Relaxed surfaces of Y2C3N6 (R-3c)

Miller indices refer to the conventional cell with roughly a = 6.5 Å, c = 29.9 Å. A slab's termination, or an adsorbate's site, needn't be the most stable one. Unless it was free, the lattice is the bulk crystal's, which may come from another functional.

A (01-12) slab (12 C, 24 N and 8 Y atoms), relaxed in RPBE:
44
Lattice="6.5804 0 0 0 10.6644 0 0 0 24.9461" pbc="T T F"
N 5.954 3.172 7.827
N 3.917 8.504 7.827
C 5.606 4.235 8.306
C 4.264 9.567 8.306
N 5.265 5.328 8.834
N 4.605 10.66 8.834
Y 6.453 1.33 9.048
Y 3.417 6.662 9.048
N 1.948 4.913 9.735
N 1.342 10.245 9.735
N 1.925 2.443 9.792
C 1.962 3.677 9.76
N 1.365 7.775 9.792
C 1.329 9.009 9.76
Y 3.258 0.715 10.678
Y 0.032 6.047 10.678
N 5.248 2.015 10.889
N 4.623 7.347 10.889
C 5.591 3.061 11.46
C 4.279 8.393 11.46
N 5.956 4.104 11.999
N 3.914 9.437 11.999
N 2.666 1.228 12.948
N 0.624 6.56 12.948
C 2.301 2.271 13.486
C 0.989 7.603 13.486
N 1.957 3.317 14.057
N 1.333 8.649 14.057
Y 6.548 4.617 14.269
Y 3.322 9.949 14.269
N 5.239 0.419 15.211
C 5.252 1.656 15.186
N 5.215 2.889 15.154
N 4.632 5.752 15.211
C 4.619 6.988 15.186
N 4.656 8.221 15.154
Y 3.163 4.002 15.898
Y 0.127 9.335 15.898
N 1.975 0.004 16.112
N 1.315 5.336 16.112
C 2.316 1.097 16.64
C 0.974 6.429 16.64
N 2.664 2.16 17.12
N 0.626 7.493 17.12

A (01-12) slab with H added as an adsorbate (12 C, 1 H, 24 N and 8 Y atoms, net moment 1 μB), relaxed in RPBE with the first 26 atoms held:
45
Lattice="6.5804 0 0 0 10.6644 0 0 0 24.9461" pbc="T T F"
N 5.954 3.172 6.577
N 3.917 8.504 6.577
C 5.606 4.235 7.056
C 4.264 9.567 7.056
N 5.265 5.328 7.584
N 4.605 10.66 7.584
Y 6.453 1.33 7.798
Y 3.417 6.662 7.798
N 1.925 2.443 8.542
C 1.962 3.677 8.51
N 1.948 4.913 8.485
N 1.365 7.775 8.542
C 1.329 9.009 8.51
N 1.342 10.245 8.485
Y 3.258 0.715 9.428
Y 0.032 6.047 9.428
N 5.248 2.015 9.639
N 4.623 7.347 9.639
C 5.591 3.061 10.21
C 4.279 8.393 10.21
N 5.956 4.104 10.749
N 3.914 9.437 10.749
N 2.666 1.228 11.698
N 0.624 6.56 11.698
C 2.301 2.271 12.236
C 0.989 7.603 12.236
N 1.944 3.331 12.769
N 1.358 8.646 12.797
Y 6.549 4.627 13.02
Y 3.332 9.991 13.052
N 5.337 0.389 13.921
C 5.326 1.624 13.92
N 5.265 2.858 13.919
N 4.603 5.723 13.983
C 4.588 6.963 13.972
N 4.627 8.198 13.952
Y 3.18 3.898 14.61
Y 0.157 9.277 14.644
N 1.344 5.255 14.885
N 1.954 10.65 14.979
C 2.443 1.134 15.19
C 1.01 6.358 15.399
N 0.666 7.429 15.864
N 2.618 2.127 16.038
H 2.232 1.955 16.983

A (01-12) slab with H added as an adsorbate (12 C, 1 H, 24 N and 8 Y atoms, net moment 1 μB), relaxed in RPBE with the first 26 atoms held:
45
Lattice="6.5804 0 0 0 10.6644 0 0 0 24.9461" pbc="T T F"
N 5.954 3.172 6.577
N 3.917 8.504 6.577
C 5.606 4.235 7.056
C 4.264 9.567 7.056
N 5.265 5.328 7.584
N 4.605 10.66 7.584
Y 6.453 1.33 7.798
Y 3.417 6.662 7.798
N 1.925 2.443 8.542
C 1.962 3.677 8.51
N 1.948 4.913 8.485
N 1.365 7.775 8.542
C 1.329 9.009 8.51
N 1.342 10.245 8.485
Y 3.258 0.715 9.428
Y 0.032 6.047 9.428
N 5.248 2.015 9.639
N 4.623 7.347 9.639
C 5.591 3.061 10.21
C 4.279 8.393 10.21
N 5.956 4.104 10.749
N 3.914 9.437 10.749
N 2.666 1.228 11.698
N 0.624 6.56 11.698
C 2.301 2.271 12.236
C 0.989 7.603 12.236
N 1.923 3.303 12.817
N 1.361 8.646 12.794
Y 6.507 4.644 13.025
Y 3.403 9.935 12.974
N 5.173 2.942 13.992
N 4.582 5.735 13.991
C 5.191 1.709 14.095
C 4.469 6.967 14.128
N 5.164 0.478 14.185
N 4.418 8.194 14.215
Y 6.519 9.281 14.498
Y 3.129 4.054 14.611
N 1.289 5.364 14.865
N 2.007 10.475 15.342
C 0.947 6.466 15.38
C 2.285 1.031 15.709
N 0.602 7.534 15.849
N 2.498 2.178 15.938
H 2.442 9.783 15.963
